Relaxed structures from a DFT study of CH3NC(CH3)NCH adsorbed on Al/Co-terminated CoAl(110)

They can include metastable forms and reference structures, such as a clean host or a free molecule. Learned potentials proposed many of the starting structures, and made any amorphous part.

A slab (Al32C4Co32H7N2), relaxed in rev-vdW-DF2 with the first 32 atoms held:
77
Lattice="9.8332 0 0 -3.2777 9.2708 0 0 0 25" pbc="T T F"
Al 0 0 6
Co 2.458 0 6
Al 4.917 0 6
Co 7.375 0 6
Co -0.819 2.318 6
Al 1.639 2.318 6
Co 4.097 2.318 6
Al 6.555 2.318 6
Al -1.639 4.635 6
Co 0.819 4.635 6
Al 3.278 4.635 6
Co 5.736 4.635 6
Co -2.458 6.953 6
Al 0 6.953 6
Co 2.458 6.953 6
Al 4.917 6.953 6
Co 0.819 1.159 8.007
Al 3.278 1.159 8.007
Co 5.736 1.159 8.007
Al 8.194 1.159 8.007
Al 0 3.477 8.007
Co 2.458 3.477 8.007
Al 4.917 3.477 8.007
Co 7.375 3.477 8.007
Co -0.819 5.794 8.007
Al 1.639 5.794 8.007
Co 4.097 5.794 8.007
Al 6.555 5.794 8.007
Al -1.639 8.112 8.007
Co 0.819 8.112 8.007
Al 3.278 8.112 8.007
Co 5.736 8.112 8.007
Al 4.908 0.001 10.008
Co -0.814 2.303 10.017
Al 1.643 2.317 10.011
Co 4.095 2.321 9.99
Al 6.561 2.321 9.993
Al -1.621 4.635 10.002
Co 0.833 4.637 10.002
Al 3.275 4.622 10.003
Co 5.729 4.637 9.985
Co 2.47 6.947 10.013
Al 0.002 6.953 10.004
Al 4.905 6.95 10.005
Co 7.359 6.961 10.016
Co -0.823 9.269 9.996
Al 6.552 9.266 10.049
Co 7.387 0.002 10.06
Co 0.859 1.173 11.937
Co 5.743 1.196 11.897
Co 2.484 3.468 11.941
Co 7.398 3.461 11.901
Co -0.766 5.801 11.936
Co 0.799 8.088 11.931
Co 4.17 5.778 12
Co 5.747 7.959 12.015
Al 3.308 1.145 12.133
Al 0.021 3.491 12.121
Al 4.946 3.477 12.132
Al 6.659 5.714 12.08
Al -1.632 8.105 12.137
Al 3.18 8.161 12.123
Al 1.689 5.797 12.156
Al 8.225 1.187 12.293
C 4.955 6.676 13.476
N 4.576 8.018 13.586
N 8.134 0.874 14.29
H 5.499 6.281 14.355
C 4.717 8.898 14.642
H 8.075 2.911 14.706
C 8.1 1.961 15.26
H 7.202 1.914 15.897
H 9.001 1.955 15.894
C 4.6 8.362 16.028
H 3.693 7.743 16.113
H 5.46 7.706 16.241
H 4.573 9.157 16.78

A slab (Al32C4Co32H7N2), relaxed in rev-vdW-DF2 with the first 32 atoms held:
77
Lattice="9.8332 0 0 -3.2777 9.2708 0 0 0 25" pbc="T T F"
Al 0 0 6
Co 2.458 0 6
Al 4.917 0 6
Co 7.375 0 6
Co -0.819 2.318 6
Al 1.639 2.318 6
Co 4.097 2.318 6
Al 6.555 2.318 6
Al -1.639 4.635 6
Co 0.819 4.635 6
Al 3.278 4.635 6
Co 5.736 4.635 6
Co -2.458 6.953 6
Al 0 6.953 6
Co 2.458 6.953 6
Al 4.917 6.953 6
Co 0.819 1.159 8.007
Al 3.278 1.159 8.007
Co 5.736 1.159 8.007
Al 8.194 1.159 8.007
Al 0 3.477 8.007
Co 2.458 3.477 8.007
Al 4.917 3.477 8.007
Co 7.375 3.477 8.007
Co -0.819 5.794 8.007
Al 1.639 5.794 8.007
Co 4.097 5.794 8.007
Al 6.555 5.794 8.007
Al -1.639 8.112 8.007
Co 0.819 8.112 8.007
Al 3.278 8.112 8.007
Co 5.736 8.112 8.007
Al 4.907 0.001 10.008
Co -0.815 2.303 10.017
Al 1.643 2.318 10.011
Co 4.095 2.321 9.99
Al 6.561 2.321 9.993
Al -1.621 4.635 10.002
Co 0.833 4.637 10.002
Al 3.275 4.622 10.003
Co 5.729 4.637 9.985
Co 2.47 6.947 10.013
Al 0.001 6.953 10.004
Al 4.905 6.951 10.006
Co 7.359 6.962 10.017
Co -0.824 9.269 9.996
Al 6.552 9.266 10.049
Co 7.387 0.002 10.06
Co 0.859 1.173 11.937
Co 5.742 1.196 11.896
Co 2.484 3.468 11.941
Co 7.398 3.461 11.901
Co -0.766 5.801 11.935
Co 0.799 8.088 11.931
Co 4.17 5.778 12
Co 5.746 7.959 12.017
Al 3.307 1.145 12.133
Al 0.021 3.491 12.121
Al 4.945 3.477 12.132
Al 6.659 5.714 12.08
Al -1.632 8.105 12.137
Al 3.179 8.16 12.121
Al 1.689 5.797 12.156
Al 8.225 1.186 12.293
C 4.954 6.677 13.476
N 4.573 8.018 13.586
N 8.125 0.875 14.289
H 5.496 6.282 14.356
C 4.705 8.9 14.642
H 8.054 2.913 14.7
C 8.078 1.964 15.257
H 7.176 1.915 15.887
H 8.974 1.962 15.898
C 4.566 8.367 16.028
H 3.631 7.791 16.111
H 5.394 7.67 16.24
H 4.576 9.161 16.781

A slab (Al32C4Co32H7N2), relaxed in rev-vdW-DF2 with the first 32 atoms held:
77
Lattice="9.8332 0 0 -3.2777 9.2708 0 0 0 25" pbc="T T F"
Al 0 0 6
Co 2.458 0 6
Al 4.917 0 6
Co 7.375 0 6
Co -0.819 2.318 6
Al 1.639 2.318 6
Co 4.097 2.318 6
Al 6.555 2.318 6
Al -1.639 4.635 6
Co 0.819 4.635 6
Al 3.278 4.635 6
Co 5.736 4.635 6
Co -2.458 6.953 6
Al 0 6.953 6
Co 2.458 6.953 6
Al 4.917 6.953 6
Co 0.819 1.159 8.007
Al 3.278 1.159 8.007
Co 5.736 1.159 8.007
Al 8.194 1.159 8.007
Al 0 3.477 8.007
Co 2.458 3.477 8.007
Al 4.917 3.477 8.007
Co 7.375 3.477 8.007
Co -0.819 5.794 8.007
Al 1.639 5.794 8.007
Co 4.097 5.794 8.007
Al 6.555 5.794 8.007
Al -1.639 8.112 8.007
Co 0.819 8.112 8.007
Al 3.278 8.112 8.007
Co 5.736 8.112 8.007
Co 2.475 0.015 9.968
Co -0.82 2.319 9.995
Al 1.653 2.328 10.011
Co 4.112 2.313 9.997
Al 6.56 2.306 10.021
Al 3.263 4.627 9.989
Co 5.728 4.619 9.981
Al 8.183 4.631 10.018
Co 0.794 4.653 10.024
Co 7.371 6.949 10.007
Al 0.002 6.953 10.034
Co 2.448 6.952 10.006
Al 4.898 6.969 10.044
Al -3.275 9.268 10.036
Al 1.651 9.267 10.017
Co 4.128 9.255 10.029
Co 5.759 1.134 11.946
Co 0.86 1.183 11.927
Co 2.498 3.502 11.944
Co 3.997 5.719 11.918
Al 6.364 5.799 11.948
Co 7.481 3.48 12.03
Co 0.839 8.133 11.956
Al -1.573 8.163 11.974
Al 3.303 1.188 12.15
Al 8.213 1.187 12.103
Al 0.092 3.443 12.111
Al 4.961 3.447 12.148
Co -0.878 5.707 12.055
Al 3.293 8.078 12.14
Co 5.783 8.157 12.141
Al 1.585 5.799 12.179
C 8.061 4.557 13.508
N 7.469 5.827 13.481
N 6.553 7.848 13.985
C 7.325 6.849 14.398
H -1.288 4.271 14.457
H 8.584 0.07 14.768
H 0.483 0.472 14.816
C 6.305 8.929 14.952
H -1.012 6.019 15.665
C -1.811 6.77 15.719
H -1.359 7.734 15.988
H 6.345 8.566 15.989
H 7.329 6.48 16.525

A slab (Al32C4Co32H7N2), relaxed in rev-vdW-DF2 with the first 32 atoms held:
77
Lattice="9.8332 0 0 -3.2777 9.2708 0 0 0 25" pbc="T T F"
Al 0 0 6
Co 2.458 0 6
Al 4.917 0 6
Co 7.375 0 6
Co -0.819 2.318 6
Al 1.639 2.318 6
Co 4.097 2.318 6
Al 6.555 2.318 6
Al -1.639 4.635 6
Co 0.819 4.635 6
Al 3.278 4.635 6
Co 5.736 4.635 6
Co -2.458 6.953 6
Al 0 6.953 6
Co 2.458 6.953 6
Al 4.917 6.953 6
Co 0.819 1.159 8.007
Al 3.278 1.159 8.007
Co 5.736 1.159 8.007
Al 8.194 1.159 8.007
Al 0 3.477 8.007
Co 2.458 3.477 8.007
Al 4.917 3.477 8.007
Co 7.375 3.477 8.007
Co -0.819 5.794 8.007
Al 1.639 5.794 8.007
Co 4.097 5.794 8.007
Al 6.555 5.794 8.007
Al -1.639 8.112 8.007
Co 0.819 8.112 8.007
Al 3.278 8.112 8.007
Co 5.736 8.112 8.007
Al 0.014 0.009 9.989
Al 4.928 0.004 10.017
Co 7.383 0.017 9.981
Al 1.625 2.308 10.012
Co 4.098 2.317 9.995
Al 6.551 2.329 10.021
Co 8.998 2.322 9.997
Co 0.803 4.62 9.968
Al 3.275 4.638 10.036
Al 8.182 4.639 10.017
Co 5.705 4.651 10.029
Al 4.936 6.937 10.044
Co -2.448 6.954 10.006
Al -0.002 6.954 10.034
Co 2.462 6.957 10.007
Co -0.794 9.253 10.024
Co 0.779 1.133 11.944
Co 2.417 3.452 11.927
Co 7.352 3.502 11.947
Al 3.469 8.108 11.948
Co 5.836 8.188 11.918
Co 5.63 1.156 12.03
Al 1.573 5.743 11.974
Co -0.839 5.773 11.956
Al 3.186 1.192 12.111
Al 8.149 1.189 12.148
Al 4.897 3.449 12.104
Co 4.05 5.75 12.141
Al 6.54 5.828 12.14
Co 0.878 8.2 12.054
Al -0.026 3.448 12.15
Al -1.585 8.107 12.179
C 5.049 0.08 13.507
N 2.363 8.08 13.48
N 3.279 6.06 13.986
C 2.508 7.059 14.398
H 4.565 0.366 14.456
H 2.807 4.161 14.813
H 4.535 4.577 14.773
C 3.532 4.981 14.953
C 1.815 7.142 15.721
H 0.999 7.875 15.659
H 3.485 5.343 15.991
H 1.386 6.173 16.009
H 2.505 7.463 16.518

A slab (Al32C4Co32H7N2), relaxed in rev-vdW-DF2 with the first 32 atoms held:
77
Lattice="9.8332 0 0 -3.2777 9.2708 0 0 0 25" pbc="T T F"
Al 0 0 6
Co 2.458 0 6
Al 4.917 0 6
Co 7.375 0 6
Co -0.819 2.318 6
Al 1.639 2.318 6
Co 4.097 2.318 6
Al 6.555 2.318 6
Al -1.639 4.635 6
Co 0.819 4.635 6
Al 3.278 4.635 6
Co 5.736 4.635 6
Co -2.458 6.953 6
Al 0 6.953 6
Co 2.458 6.953 6
Al 4.917 6.953 6
Co 0.819 1.159 8.007
Al 3.278 1.159 8.007
Co 5.736 1.159 8.007
Al 8.194 1.159 8.007
Al 0 3.477 8.007
Co 2.458 3.477 8.007
Al 4.917 3.477 8.007
Co 7.375 3.477 8.007
Co -0.819 5.794 8.007
Al 1.639 5.794 8.007
Co 4.097 5.794 8.007
Al 6.555 5.794 8.007
Al -1.639 8.112 8.007
Co 0.819 8.112 8.007
Al 3.278 8.112 8.007
Co 5.736 8.112 8.007
Al 4.928 0.008 9.993
Co 7.368 0.015 10.001
Al 9.829 0 9.995
Al 1.651 2.292 10.011
Co 4.112 2.295 9.99
Co 9.002 2.328 10.014
Al -1.628 4.642 10.04
Co 0.822 4.635 10.013
Al 3.288 4.615 9.979
Co 5.761 4.643 10.011
Al 0 6.955 9.996
Co 2.445 6.965 9.992
Al 4.906 6.966 9.996
Co -0.814 9.24 10.019
Al 6.574 2.334 10.064
Co -2.444 6.94 10.062
Co 0.827 1.088 11.931
Co 2.534 3.418 11.925
Co 4.088 5.749 11.877
Co 5.723 8.151 11.908
Co 5.725 1.109 11.954
Al 4.941 3.434 12.045
Co 0.84 8.047 11.987
Al 3.26 1.088 12.148
Al 8.192 1.188 12.146
Al 0.137 3.366 12.091
Co 7.51 3.583 12.077
Co -0.571 5.679 12.055
Al 1.782 5.706 12.091
Al 6.413 5.862 12.129
Al 3.305 8.066 12.126
Al -1.717 8.077 12.243
C 0.332 7.027 13.457
N 7.169 4.914 13.642
N -1.057 6.718 13.595
C -1.34 5.346 13.9
H 0.951 6.692 14.31
H 5.33 4.384 14.511
C 6.378 4.514 14.821
H -0.765 3.605 15.023
C -0.603 4.692 15.046
H 0.478 4.865 15.004
H 6.731 3.567 15.255
H 6.404 5.309 15.587
H -0.979 5.08 16.008
